Relaxed point defects in AlGa2InO6 (Pna21)

Each is one defect in a periodic cell, named by the atoms that it adds and removes. Nearby atoms may have rearranged, and its site needn't be the most stable one. Unless it was free, the lattice is the bulk crystal's, which may come from another functional.

O in place of one Ga atom (Al8Ga15In8O49, charge -2, atomic moments summing to 0.9 μB), loosely relaxed in r2SCAN:
80
Lattice="5.1983 8.6837 0 5.1983 -8.6837 0 5.1983 0 -9.5792" pbc="T T T"
Al 11.169 -2.789 -9.472
Al 13.819 -1.354 -9.543
Al 11.168 5.895 -9.499
O 10.28 7.265 -8.598
O 12.891 -2.697 -8.526
O 7.531 -2.623 -8.453
O 10.565 -1.39 -8.352
O 7.726 -0.105 -8.365
O 12.961 -0.085 -8.387
O 10.27 1.673 -8.28
O 10.29 -7.081 -8.243
O 10.272 -4.124 -8.202
O 7.669 2.842 -8.197
O 12.899 2.929 -8.243
O 10.245 4.61 -8.246
Ga 8.566 -7.275 -7.691
Ga 8.591 1.354 -7.637
Ga 5.978 3.06 -7.583
Ga 11.194 3.113 -7.627
Ga 7.017 -1.383 -6.961
Ga 12.12 -1.37 -7.022
Ga 9.632 -3.131 -6.7
Ga 9.592 5.577 -6.718
O 8.684 -1.666 -6.115
O 8.613 7.01 -6.118
O 6.082 -2.756 -6.034
O 11.319 -2.801 -6.034
O 6.312 0.041 -5.911
O 11.543 0.033 -5.884
O 8.634 -7.227 -5.845
O 8.646 1.386 -5.809
O 11.29 2.802 -5.805
O 8.922 4.12 -5.799
O 8.873 -4.491 -5.698
O 6.065 2.853 -5.742
In 4.434 -0.255 -4.994
In 9.721 -0.337 -4.885
In 7.019 -4.141 -4.753
Al 6.982 1.345 -4.788
Al 12.163 1.353 -4.787
In 7.136 4.545 -4.773
Al 4.384 2.812 -4.723
Al 9.634 2.819 -4.711
O 7.987 -6.093 -3.752
O 10.483 1.395 -3.831
O 5.3 1.456 -3.836
O 7.975 2.606 -3.753
O 5.393 -4.715 -3.585
O 2.713 0.054 -3.579
O 7.897 0.091 -3.595
O 5.507 -1.387 -3.549
O 5.27 4.05 -3.479
O 7.993 -2.905 -3.354
O 10.566 -1.571 -3.418
O 7.7 5.505 -3.135
O 4.68 -2.231 -2.859
Ga 7.166 7.169 -2.875
Ga 9.733 -3.062 -2.808
Ga 7.2 -1.386 -2.766
Ga 3.315 1.365 -2.182
Ga 8.561 1.374 -2.214
Ga 5.889 -5.48 -1.994
Ga 5.931 3.083 -1.96
O 6.839 -6.982 -1.39
O 6.868 1.614 -1.383
O 4.251 -5.948 -1.263
O 4.22 2.784 -1.311
O 9.232 -0.051 -1.124
O 1.721 -1.421 -0.999
O 6.943 -1.429 -0.968
O 4.044 0.006 -1.019
O 4.332 5.85 -0.963
O 6.62 -4.184 -0.885
O 6.562 4.425 -0.831
O 4.298 -2.707 -0.623
In 0.681 0.342 -0.155
In 3.327 -4.461 -0.146
In 5.905 0.311 -0.065
Al 3.313 -1.343 0
In 3.298 4.147 -0.022

O in place of one Ga atom (Al8Ga15In8O49, charge -4, atomic moments summing to 0.9 μB), loosely relaxed in r2SCAN:
80
Lattice="5.1983 8.6837 0 5.1983 -8.6837 0 5.1983 0 -9.5792" pbc="T T T"
Al 11.189 -2.749 -9.554
Al 13.839 -1.316 -9.574
In 8.527 4.175 -9.572
Al 8.63 -1.343 -9.519
Al 11.2 5.924 -9.459
O 10.328 7.317 -8.669
O 12.861 -2.661 -8.578
O 7.604 -2.603 -8.417
O 10.488 -1.379 -8.414
O 12.942 -0.037 -8.427
O 10.286 -4.125 -8.253
O 7.763 -0.091 -8.319
O 10.302 1.721 -8.28
O 10.32 -7.069 -8.225
O 7.68 2.863 -8.189
O 12.972 2.912 -8.206
O 10.232 4.662 -8.169
Ga 8.616 -7.316 -7.61
Ga 8.629 1.385 -7.629
Ga 11.255 3.158 -7.636
Ga 5.989 3.084 -7.549
Ga 12.177 -1.393 -7.041
Ga 7.052 -1.35 -6.907
Ga 9.656 -3.141 -6.727
Ga 9.613 5.58 -6.594
O 8.819 7.22 -6.493
O 11.381 -2.877 -6.111
O 8.736 -1.673 -6.09
O 6.149 -2.784 -6.033
O 6.295 0.021 -5.86
O 11.574 -0.008 -5.874
O 8.683 -7.296 -5.767
O 8.672 1.373 -5.804
O 11.318 2.798 -5.814
O 8.915 4.088 -5.791
O 8.906 -4.51 -5.722
O 6.094 2.858 -5.713
Al 7.015 -7.36 -4.751
In 4.435 -0.482 -4.768
In 9.758 -0.365 -4.829
Al 6.974 1.324 -4.769
In 7.054 -4.139 -4.705
Al 4.408 2.786 -4.719
Al 9.672 2.791 -4.733
In 7.191 4.58 -4.637
O 8.217 6.399 -4.32
O 10.516 1.385 -3.85
O 5.321 1.475 -3.787
O 8.002 2.582 -3.76
O 7.973 -6.023 -3.746
O 5.382 -4.727 -3.59
O 7.918 0.074 -3.581
O 2.669 0.153 -3.458
O 5.232 4.071 -3.483
O 8.001 -2.838 -3.365
O 5.331 -1.581 -3.353
O 10.674 -1.624 -3.419
Ga 9.712 -3.021 -2.799
Ga 6.975 -1.376 -2.845
Ga 7.297 7.051 -2.849
O 7.469 5.13 -2.592
Ga 8.574 1.375 -2.229
Ga 3.334 1.38 -2.139
Ga 5.917 -5.455 -1.996
Ga 5.951 3.151 -1.96
O 6.905 1.689 -1.384
O 6.875 -6.92 -1.325
O 4.278 -5.937 -1.283
O 4.241 2.813 -1.297
O 9.29 -0.007 -1.13
O 1.805 -1.422 -0.978
O 6.987 -1.38 -0.985
O 4.368 5.858 -0.952
O 6.675 -4.145 -0.933
O 4.067 0.063 -0.948
O 4.335 -2.707 -0.725
O 6.49 4.325 -0.589
In 3.345 -4.451 -0.192
In 0.74 0.35 -0.151
In 5.951 0.362 -0.089

O in place of one Al atom (Al7Ga16In8O49, charge +1), loosely relaxed in r2SCAN:
80
Lattice="5.1983 8.6837 0 5.1983 -8.6837 0 5.1983 0 -9.5792" pbc="T T T"
Al 8.718 -1.456 -9.526
In 6.002 0.206 -9.478
In 8.535 4.193 -9.534
Al 11.33 5.794 -9.451
Al 11.172 -3.058 -9.378
O 10.402 -1.547 -8.612
O 7.868 -2.855 -8.521
O 12.688 -2.913 -8.375
O 10.233 -4.234 -8.259
O 5.527 -1.546 -8.29
O 7.841 -0.184 -8.324
O 7.613 2.758 -8.272
O 10.333 4.577 -8.256
O 10.195 -7.162 -8.217
O 12.737 -0.04 -8.245
O 10.26 1.649 -8.227
O 12.869 2.826 -8.152
Ga 8.582 1.345 -7.631
Ga 5.949 2.977 -7.597
Ga 11.178 3.075 -7.56
Ga 8.514 -7.365 -7.523
Ga 12.189 -1.437 -7.043
Ga 6.903 -1.313 -6.905
Ga 9.462 -3.089 -6.844
Ga 9.646 5.685 -6.818
O 8.658 7.089 -6.15
O 11.155 -2.699 -6.068
O 8.603 -1.614 -6.118
O 6.087 -2.755 -5.962
O 11.548 0.035 -5.8
O 6.255 0.091 -5.804
O 8.62 1.485 -5.797
O 6.034 2.882 -5.756
O 8.897 4.263 -5.81
O 8.623 -7.197 -5.686
O 8.869 -4.47 -5.733
O 11.225 2.839 -5.726
In 9.693 -0.307 -4.936
In 7.053 4.665 -4.883
In 7.053 -4.116 -4.763
In 4.423 -0.288 -4.825
Al 6.931 1.463 -4.827
Al 9.563 2.895 -4.804
Al 6.935 -7.277 -4.716
Al 4.357 2.877 -4.705
O 7.906 2.788 -3.784
O 7.813 -5.94 -3.654
O 10.399 1.54 -3.749
O 5.301 1.577 -3.728
O 7.915 0.22 -3.635
O 5.273 -4.554 -3.489
O 2.684 0.165 -3.5
O 5.305 4.152 -3.523
O 7.962 -2.827 -3.358
O 5.325 -1.534 -3.361
O 10.505 -1.492 -3.355
O 7.937 5.89 -3.413
Ga 7.072 -1.28 -3.071
Ga 4.439 -3.05 -2.789
Ga 9.682 -3.036 -2.793
Ga 7.036 7.362 -2.777
Ga 8.533 1.586 -2.399
Ga 6.052 -5.673 -2.062
Ga 3.357 1.296 -2.028
Ga 5.898 3.017 -2.049
O 6.948 1.623 -1.372
O 4.348 -6.028 -1.295
O 1.631 1.484 -1.318
O 4.231 2.762 -1.277
O 9.25 -0.175 -1.177
O 7.24 -1.25 -1.115
O 6.695 -4.246 -0.989
O 4.161 -0.1 -1.042
O 6.678 4.392 -0.98
O 4.557 5.714 -0.954
O 4.409 -2.916 -0.95
O 1.817 -1.487 -0.931
O 8.538 -1.106 -0.552
In 3.332 -4.682 -0.054
In 5.937 0.361 -0.016

O in place of one Al atom (Al7Ga16In8O49, charge -1), loosely relaxed in r2SCAN:
80
Lattice="5.1983 8.6837 0 5.1983 -8.6837 0 5.1983 0 -9.5792" pbc="T T T"
Al 11.263 -2.891 -9.473
Al 8.697 -1.454 -9.5
In 8.525 4.219 -9.55
Al 11.342 5.772 -9.476
In 5.96 0.206 -9.446
O 7.839 -2.848 -8.525
O 10.304 -1.596 -8.463
O 10.283 -4.2 -8.297
O 12.752 -2.922 -8.331
O 5.5 -1.577 -8.297
O 7.801 -0.187 -8.302
O 7.643 2.752 -8.268
O 10.328 4.546 -8.296
O 10.208 -7.121 -8.191
O 12.759 -0.051 -8.216
O 10.272 1.62 -8.228
O 12.876 2.838 -8.15
Ga 8.592 1.326 -7.626
Ga 5.976 3.026 -7.606
Ga 11.177 3.063 -7.569
Ga 8.513 -7.366 -7.535
Ga 12.198 -1.386 -6.989
Ga 9.531 -3.022 -6.909
Ga 6.89 -1.34 -6.899
Ga 9.59 5.7 -6.896
O 8.58 -1.637 -6.092
O 8.662 7.09 -6.103
O 6.059 -2.805 -6.039
O 11.179 -2.679 -6.036
O 8.908 -4.434 -5.753
O 6.257 0.1 -5.838
O 8.629 1.46 -5.783
O 6.051 2.882 -5.759
O 8.893 4.256 -5.824
O 8.618 -7.193 -5.689
O 11.526 0.045 -5.745
O 11.225 2.85 -5.731
In 9.667 -0.334 -4.906
In 7.058 4.66 -4.887
In 7.07 -4.073 -4.793
In 4.443 -0.274 -4.818
Al 6.935 1.432 -4.805
Al 9.568 2.905 -4.795
Al 6.932 -7.268 -4.71
Al 4.359 2.887 -4.719
O 5.299 1.566 -3.755
O 7.916 2.754 -3.785
O 7.816 -5.917 -3.679
O 10.406 1.556 -3.734
O 7.878 0.148 -3.578
O 5.273 -4.538 -3.503
O 5.347 -1.584 -3.469
O 2.696 0.18 -3.464
O 5.318 4.138 -3.515
O 7.946 -2.824 -3.35
O 10.522 -1.511 -3.368
O 7.924 5.876 -3.397
Ga 4.443 -3.027 -2.794
Ga 9.67 -3.038 -2.827
Ga 7.037 -1.323 -2.802
Ga 7.035 7.362 -2.779
Ga 8.573 1.53 -2.387
Ga 6.043 -5.659 -2.067
Ga 3.347 1.292 -1.974
Ga 5.933 3.032 -2.016
O 6.952 1.603 -1.392
O 4.339 -5.984 -1.323
O 1.619 1.502 -1.291
O 4.235 2.783 -1.29
O 8.746 -1.198 -1.051
O 9.326 -0.007 -1.129
O 6.699 -4.251 -0.998
O 4.375 -2.88 -0.956
O 6.677 -1.446 -1.002
O 4.13 -0.072 -0.964
O 6.74 4.374 -0.969
O 4.607 5.707 -0.999
O 1.8 -1.473 -0.928
In 3.385 -4.66 -0.036
In 6.001 0.313 -0.011

O in place of one Al atom (Al7Ga16In8O49, charge -3), loosely relaxed in r2SCAN:
80
Lattice="5.1983 8.6837 0 5.1983 -8.6837 0 5.1983 0 -9.5792" pbc="T T T"
Al 11.099 -2.899 -9.537
Al 8.591 -1.434 -9.501
Al 11.322 5.695 -9.546
O 7.777 -2.875 -8.596
O 10.127 -1.642 -8.459
O 5.508 -1.587 -8.36
O 7.742 -0.155 -8.375
O 8.437 5.831 -8.448
O 10.233 -7.202 -8.296
O 10.211 -4.243 -8.319
O 10.282 1.554 -8.261
O 7.7 2.828 -8.277
O 10.493 4.464 -8.335
O 12.915 2.754 -8.197
O 12.743 -0.079 -8.12
O 12.264 -2.834 -8.031
Ga 8.57 1.318 -7.69
Ga 5.974 2.975 -7.724
Ga 11.226 2.981 -7.592
Ga 8.579 -7.407 -7.535
Ga 6.862 -1.234 -6.989
Ga 9.526 -2.955 -6.945
Ga 9.649 5.727 -6.943
Ga 12.177 -1.271 -6.76
O 8.535 -1.58 -6.126
O 6.054 -2.683 -6.034
O 8.692 7.134 -6.03
O 11.079 -2.575 -5.888
O 6.236 0.208 -5.931
O 6.051 2.941 -5.855
O 8.875 -4.377 -5.81
O 8.658 1.513 -5.836
O 11.248 2.913 -5.752
O 8.921 4.305 -5.842
O 8.644 -7.166 -5.696
O 11.487 0.144 -5.684
In 9.617 -0.309 -4.879
Al 6.969 1.492 -4.864
In 7.079 4.694 -4.916
Al 9.558 -5.729 -4.777
In 7.098 -3.933 -4.782
In 4.545 -0.253 -4.762
Al 9.587 2.956 -4.805
Al 6.952 -7.161 -4.704
O 5.353 1.661 -3.819
O 7.926 2.804 -3.817
O 7.831 -5.814 -3.731
O 7.833 0.217 -3.709
O 10.46 1.654 -3.741
O 5.328 4.187 -3.586
O 5.327 -4.454 -3.523
O 2.741 0.239 -3.468
O 8.037 5.946 -3.473
O 5.534 -1.467 -3.377
O 10.605 -1.486 -3.434
O 8.032 -2.707 -3.334
Ga 9.751 -2.98 -2.809
Ga 4.556 -2.908 -2.82
Ga 7.098 7.378 -2.832
Ga 7.296 -1.185 -2.554
Ga 8.589 1.439 -2.311
Ga 5.953 2.974 -2.154
Ga 6.027 -5.662 -2.098
Ga 3.297 1.219 -1.886
O 9.098 -0.138 -1.481
O 4.326 -5.941 -1.369
O 6.89 1.543 -1.435
O 4.258 2.7 -1.388
O 6.77 -7.196 -1.281
O 6.77 4.329 -1.101
O 4.323 -2.905 -0.998
O 1.781 -1.483 -0.997
O 4.142 -0.128 -0.97
O 4.623 5.66 -1.024
O 6.693 -4.288 -0.936
O 6.711 -1.562 -0.883
In 0.32 0.03 -0.207
In 3.34 -4.675 -0.078
In 3.437 4.133 -0.122
In 6.051 0.217 -0.014

O in place of one Al atom (Al7Ga16In8O49, charge -2, atomic moments summing to 0.9 μB), loosely relaxed in r2SCAN:
80
Lattice="5.1983 8.6837 0 5.1983 -8.6837 0 5.1983 0 -9.5792" pbc="T T T"
In 8.582 -4.651 -9.577
In 8.508 4.215 -9.555
Al 11.247 -2.897 -9.455
Al 8.658 -1.487 -9.49
In 5.921 0.167 -9.476
Al 11.285 5.724 -9.499
O 7.779 -2.851 -8.51
O 10.244 -1.638 -8.408
O 10.285 -4.212 -8.275
O 12.748 -2.936 -8.3
O 7.762 -0.205 -8.304
O 7.649 2.734 -8.272
O 10.324 4.506 -8.277
O 10.65 7.069 -8.303
O 10.2 -7.135 -8.212
O 12.755 -0.07 -8.212
O 10.275 1.565 -8.23
O 12.871 2.805 -8.152
Ga 8.585 1.299 -7.635
Ga 5.98 3.005 -7.615
Ga 11.168 3.023 -7.576
Ga 8.514 -7.387 -7.529
Ga 12.214 -1.378 -6.95
Ga 9.564 -2.995 -6.886
Ga 6.895 -1.367 -6.924
Ga 9.594 5.715 -6.923
O 8.583 -1.627 -6.068
O 8.684 7.111 -6.094
O 6.055 -2.798 -6.036
O 11.202 -2.676 -6.005
O 6.265 0.11 -5.883
O 8.92 -4.422 -5.754
O 8.646 1.465 -5.795
O 6.059 2.888 -5.772
O 8.904 4.267 -5.826
O 8.633 -7.204 -5.694
O 11.527 0.05 -5.735
O 11.247 2.869 -5.742
In 9.666 -0.319 -4.871
In 7.083 4.656 -4.869
In 7.09 -4.042 -4.786
In 4.492 -0.279 -4.8
Al 6.947 1.425 -4.825
Al 9.595 2.918 -4.804
Al 6.951 -7.252 -4.712
Al 4.368 2.893 -4.721
O 5.319 1.566 -3.788
O 10.453 1.583 -3.754
O 7.931 2.776 -3.817
O 7.847 -5.913 -3.698
O 7.863 0.19 -3.603
O 5.303 -4.511 -3.515
O 2.71 0.178 -3.456
O 5.326 4.132 -3.51
O 5.414 -1.564 -3.444
O 10.546 -1.541 -3.378
O 7.978 5.893 -3.405
O 7.967 -2.801 -3.336
Ga 4.495 -2.996 -2.764
Ga 9.677 -3.045 -2.777
Ga 7.052 7.351 -2.779
Ga 7.114 -1.29 -2.69
Ga 8.505 1.594 -2.376
Ga 6.018 -5.666 -2.073
Ga 3.322 1.27 -1.952
Ga 5.895 3.047 -1.986
O 4.298 -5.882 -1.375
O 6.9 1.587 -1.398
O 8.768 -0.952 -1.259
O 9.436 0.227 -1.291
O 1.604 1.509 -1.285
O 4.218 2.734 -1.273
O 6.663 -4.28 -0.974
O 6.566 -1.525 -0.968
O 6.774 4.342 -0.965
O 4.588 5.569 -0.977
O 4.323 -2.897 -0.932
O 1.767 -1.501 -0.933
O 4.086 -0.097 -0.934
In 5.991 0.25 -0.024

O in place of one In atom (Al8Ga16In7O49, charge +1), loosely relaxed in r2SCAN:
80
Lattice="5.1983 8.6837 0 5.1983 -8.6837 0 5.1983 0 -9.5792" pbc="T T T"
Al 11.266 -2.937 -9.504
Al 8.72 -1.446 -9.484
Al 13.901 -1.403 -9.495
Al 11.339 5.848 -9.393
O 13.091 -2.808 -8.515
O 10.363 7.182 -8.517
O 7.713 -2.636 -8.389
O 10.49 -1.476 -8.443
O 10.297 -7.071 -8.293
O 10.449 -4.066 -8.276
O 7.78 -0.114 -8.317
O 12.962 -0.148 -8.297
O 10.391 4.526 -8.31
O 10.3 1.581 -8.195
O 7.735 2.832 -8.215
O 12.867 2.86 -8.146
Ga 8.612 -7.289 -7.666
Ga 11.202 -5.597 -7.686
Ga 8.606 1.357 -7.575
Ga 11.192 3.034 -7.522
Ga 9.495 -3.103 -6.956
Ga 6.96 -1.351 -6.961
Ga 12.041 -1.266 -6.922
Ga 9.444 5.645 -6.934
O 5.923 -2.687 -6.101
O 8.59 -1.687 -6.09
O 8.523 7.052 -6.095
O 11.137 -2.651 -6.041
O 6.263 0.088 -5.896
O 8.662 -7.203 -5.768
O 8.829 -4.456 -5.806
O 6.028 2.879 -5.823
O 8.866 4.242 -5.78
O 11.447 0.138 -5.74
O 8.646 1.464 -5.708
O 11.173 2.831 -5.637
In 7.005 -3.971 -4.902
In 4.473 -0.382 -4.911
In 9.616 -0.39 -4.891
Al 6.935 1.419 -4.866
In 7.028 4.705 -4.902
Al 7.069 -7.244 -4.825
Al 4.394 2.911 -4.845
Al 9.481 2.926 -4.671
O 5.265 1.559 -3.801
O 7.739 -5.887 -3.7
O 7.704 2.77 -3.735
O 7.838 0.08 -3.612
O 5.299 4.161 -3.579
O 5.234 -4.488 -3.455
O 2.706 0.193 -3.517
O 7.936 -2.864 -3.372
O 5.322 -1.562 -3.404
O 10.513 -1.513 -3.369
O 10.171 1.685 -3.385
O 7.898 5.85 -3.336
Ga 9.661 -3.052 -2.81
Ga 7.022 -1.38 -2.784
Ga 7.031 7.379 -2.79
Ga 4.405 -2.999 -2.688
Ga 6.082 2.762 -2.438
Ga 6.348 -5.594 -2.315
Ga 8.693 1.143 -2.252
Ga 3.462 1.252 -2.032
O 7.048 1.536 -1.396
O 4.456 2.719 -1.415
O 1.759 1.633 -1.318
O 8.917 3.222 -1.147
O 6.764 -4.28 -1.027
O 4.173 -0.08 -0.967
O 9.373 -0.043 -0.989
O 6.98 4.317 -0.976
O 4.579 5.739 -0.963
O 4.46 -2.738 -0.886
O 1.835 -1.496 -0.938
O 7.07 -1.485 -0.935
O 8.22 3.991 -0.43
In 3.453 4.042 -0.087
In 0.831 0.289 -0.021
In 6.019 0.308 -0.023

O in place of one In atom (Al8Ga16In7O49, charge -1), loosely relaxed in r2SCAN:
80
Lattice="5.1983 8.6837 0 5.1983 -8.6837 0 5.1983 0 -9.5792" pbc="T T T"
Al 13.85 -1.496 -9.458
Al 8.526 -1.36 -9.478
Al 11.317 -2.966 -9.38
Al 11.26 5.842 -9.409
O 10.226 -1.632 -8.662
O 12.967 -2.825 -8.496
O 7.591 -2.556 -8.387
O 10.235 7.058 -8.432
O 10.399 -4.118 -8.279
O 12.901 -0.212 -8.278
O 7.665 -0.043 -8.339
O 12.853 2.76 -8.309
O 10.357 4.483 -8.324
O 10.228 1.546 -8.194
O 7.648 2.868 -8.171
O 10.316 -7.244 -8.071
Ga 8.544 -7.306 -7.641
Ga 11.1 -5.653 -7.622
Ga 8.531 1.381 -7.573
Ga 11.242 3 -7.627
Ga 9.547 -3.025 -6.975
Ga 7.008 -1.311 -6.925
Ga 9.637 5.658 -6.903
Ga 12.246 -1.269 -6.794
O 11.233 -2.66 -6.133
O 8.711 -1.557 -6.147
O 8.694 7.043 -6.051
O 6.069 -2.703 -6.029
O 8.648 -7.217 -5.759
O 8.93 -4.397 -5.808
O 6.344 0.062 -5.755
O 11.515 0.123 -5.797
O 6.035 2.867 -5.751
O 11.241 2.906 -5.757
O 8.921 4.27 -5.774
O 8.622 1.503 -5.715
In 4.494 -0.288 -4.851
In 7.041 4.656 -4.934
Al 6.98 -7.208 -4.753
In 7.088 -4.056 -4.847
In 9.677 -0.272 -4.842
Al 4.362 2.909 -4.777
Al 6.969 1.44 -4.731
Al 9.572 2.894 -4.735
O 7.914 -5.867 -3.773
O 10.522 1.552 -3.792
O 5.269 1.571 -3.727
O 7.824 2.801 -3.686
O 5.258 -4.559 -3.477
O 2.726 0.195 -3.524
O 7.891 0.168 -3.489
O 5.338 4.19 -3.537
O 7.877 5.939 -3.496
O 7.959 -2.794 -3.396
O 10.538 -1.525 -3.4
O 5.32 -1.565 -3.345
Ga 4.362 -3.06 -2.903
Ga 9.666 -3.018 -2.793
Ga 7.04 -1.34 -2.752
Ga 7.037 7.415 -2.781
Ga 6.158 2.992 -2.22
Ga 3.566 1.322 -2.133
Ga 6.028 -5.663 -2.049
Ga 8.617 1.222 -1.993
O 4.48 2.778 -1.356
O 6.916 1.554 -1.332
O 1.952 1.713 -1.304
O 4.6 -6.374 -1.181
O 3.887 -2.986 -1.056
O 4.125 -0.135 -1.05
O 6.879 4.614 -1.098
O 6.666 -4.204 -1.016
O 9.274 -0.26 -1.007
O 6.952 -1.511 -0.912
O 1.686 -1.354 -0.929
O 4.452 5.716 -0.943
O 3.103 -4.238 -0.805
In 0.665 0.495 -0.18
In 3.358 4.002 -0.09
In 5.931 0.257 -0.01

O in place of one In atom (Al8Ga16In7O49, charge -3), loosely relaxed in r2SCAN:
80
Lattice="5.1983 8.6837 0 5.1983 -8.6837 0 5.1983 0 -9.5792" pbc="T T T"
Al 11.187 -2.904 -9.477
Al 13.858 -1.478 -9.473
Al 8.672 -1.381 -9.491
In 11.19 0.313 -9.543
Al 11.315 5.887 -9.411
O 12.966 -2.795 -8.463
O 10.311 7.133 -8.462
O 7.669 -2.571 -8.402
O 10.41 -1.473 -8.394
O 12.955 -0.176 -8.294
O 7.695 -0.066 -8.318
O 12.854 2.762 -8.287
O 10.372 4.529 -8.322
O 10.404 -4.076 -8.237
O 10.241 1.629 -8.19
O 7.652 2.861 -8.175
O 10.321 -7.201 -8.091
Ga 8.561 -7.303 -7.609
Ga 11.111 -5.619 -7.619
Ga 8.552 1.373 -7.589
Ga 11.259 3.058 -7.587
Ga 9.528 -3.074 -6.891
Ga 6.979 -1.338 -6.946
Ga 12.125 -1.338 -6.919
Ga 9.568 5.647 -6.899
O 6.043 -2.758 -6.081
O 8.645 -1.629 -6.085
O 8.627 7.053 -6.126
O 11.206 -2.716 -6.035
O 8.849 -4.45 -5.781
O 6.275 0.005 -5.766
O 11.496 0.07 -5.812
O 6.002 2.835 -5.759
O 8.901 4.217 -5.805
O 8.626 -7.25 -5.738
O 8.602 1.425 -5.745
O 11.222 2.891 -5.725
In 7.059 4.615 -4.875
Al 6.959 -7.258 -4.753
In 7.011 -4.048 -4.767
In 4.452 -0.427 -4.78
In 9.657 -0.328 -4.834
Al 6.92 1.372 -4.75
Al 4.336 2.864 -4.765
Al 9.54 2.848 -4.727
O 7.867 -5.898 -3.75
O 10.484 1.478 -3.818
O 7.825 2.713 -3.797
O 5.22 1.5 -3.745
O 5.313 4.13 -3.561
O 7.854 0.104 -3.491
O 2.705 0.191 -3.501
O 7.927 6.001 -3.53
O 5.191 -4.597 -3.426
O 7.966 -2.829 -3.352
O 5.274 -1.746 -3.353
O 10.519 -1.559 -3.362
Ga 7.024 7.401 -2.779
Ga 9.684 -3.076 -2.745
Ga 6.951 -1.4 -2.74
Ga 4.151 -3.27 -2.52
Ga 3.586 1.35 -2.13
Ga 6.226 3.065 -2.138
Ga 6.04 -5.653 -2.019
Ga 8.615 1.214 -2.017
O 7.881 4.127 -1.572
O 6.9 1.519 -1.374
O 4.476 2.831 -1.373
O 1.943 1.696 -1.301
O 6.557 4.802 -1.254
O 4.572 -6.34 -1.213
O 6.709 -4.225 -0.984
O 9.315 -0.228 -1.01
O 6.991 -1.482 -0.891
O 1.79 -1.334 -0.93
O 4.167 0.005 -0.95
O 4.376 5.79 -0.902
O 4.442 -2.644 -0.845
In 0.703 0.461 -0.148
In 3.368 4.039 -0.063

O in place of one In atom (Al8Ga16In7O49, charge -5), loosely relaxed in r2SCAN:
80
Lattice="5.1983 8.6837 0 5.1983 -8.6837 0 5.1983 0 -9.5792" pbc="T T T"
Al 11.122 -2.898 -9.493
Al 8.633 -1.392 -9.519
In 11.16 0.309 -9.536
Al 13.752 -1.399 -9.448
Al 11.199 5.955 -9.441
O 7.567 -2.55 -8.453
O 12.83 -2.694 -8.358
O 10.296 -1.496 -8.419
O 10.335 4.542 -8.365
O 10.244 7.153 -8.434
O 7.695 -0.049 -8.349
O 12.853 2.77 -8.336
O 10.366 -4.084 -8.226
O 12.884 -0.136 -8.247
O 10.234 1.679 -8.237
O 7.627 2.878 -8.161
O 10.303 -7.238 -8.076
Ga 8.545 -7.291 -7.591
Ga 11.072 -5.64 -7.63
Ga 8.556 1.379 -7.623
Ga 11.259 3.1 -7.614
Ga 6.973 -1.327 -6.981
Ga 9.545 -3.072 -6.851
Ga 12.133 -1.388 -6.895
Ga 9.561 5.667 -6.921
O 6.046 -2.761 -6.123
O 8.626 -1.639 -6.083
O 8.626 7.043 -6.079
O 11.198 -2.746 -5.982
O 8.922 4.217 -5.869
O 8.806 -4.451 -5.789
O 6.266 0.02 -5.807
O 11.462 0.023 -5.816
O 8.667 1.354 -5.81
O 5.938 2.799 -5.779
O 11.242 2.901 -5.767
O 8.582 -7.227 -5.738
In 7.069 4.551 -4.868
In 9.63 -0.349 -4.751
Al 12.156 1.388 -4.779
Al 9.569 2.813 -4.801
Al 4.327 2.885 -4.751
In 7.001 -3.96 -4.731
In 4.498 -0.5 -4.734
Al 6.932 1.328 -4.731
O 7.865 2.708 -4.013
O 10.524 1.479 -3.853
O 5.123 1.435 -3.75
O 7.818 -5.881 -3.738
O 5.319 4.083 -3.587
O 5.257 -4.638 -3.454
O 2.714 0.147 -3.533
O 7.836 0.134 -3.514
O 7.997 5.889 -3.476
O 5.404 -1.787 -3.4
O 8.087 -2.833 -3.321
O 10.561 -1.561 -3.313
Ga 7.096 7.334 -2.781
Ga 7.034 -1.392 -2.732
Ga 9.83 -3.111 -2.582
Ga 3.997 -3.675 -2.359
Ga 6.301 -5.678 -2.154
Ga 3.789 1.342 -2.199
Ga 6.347 3.332 -1.879
Ga 8.608 1.602 -1.761
O 8.212 3.561 -1.75
O 6.797 1.533 -1.383
O 4.543 2.899 -1.356
O 6.219 5.114 -1.394
O 2.205 1.755 -1.291
O 4.991 -6.442 -1.116
O 6.687 -4.203 -0.988
O 4.204 -0.048 -0.994
O 4.344 -2.721 -0.859
O 6.896 -1.459 -0.866
O 1.769 -1.218 -0.938
O 9.191 -0.072 -0.922
O 4.052 5.898 -0.818
In 0.742 0.543 -0.226
In 3.326 4.014 -0.094
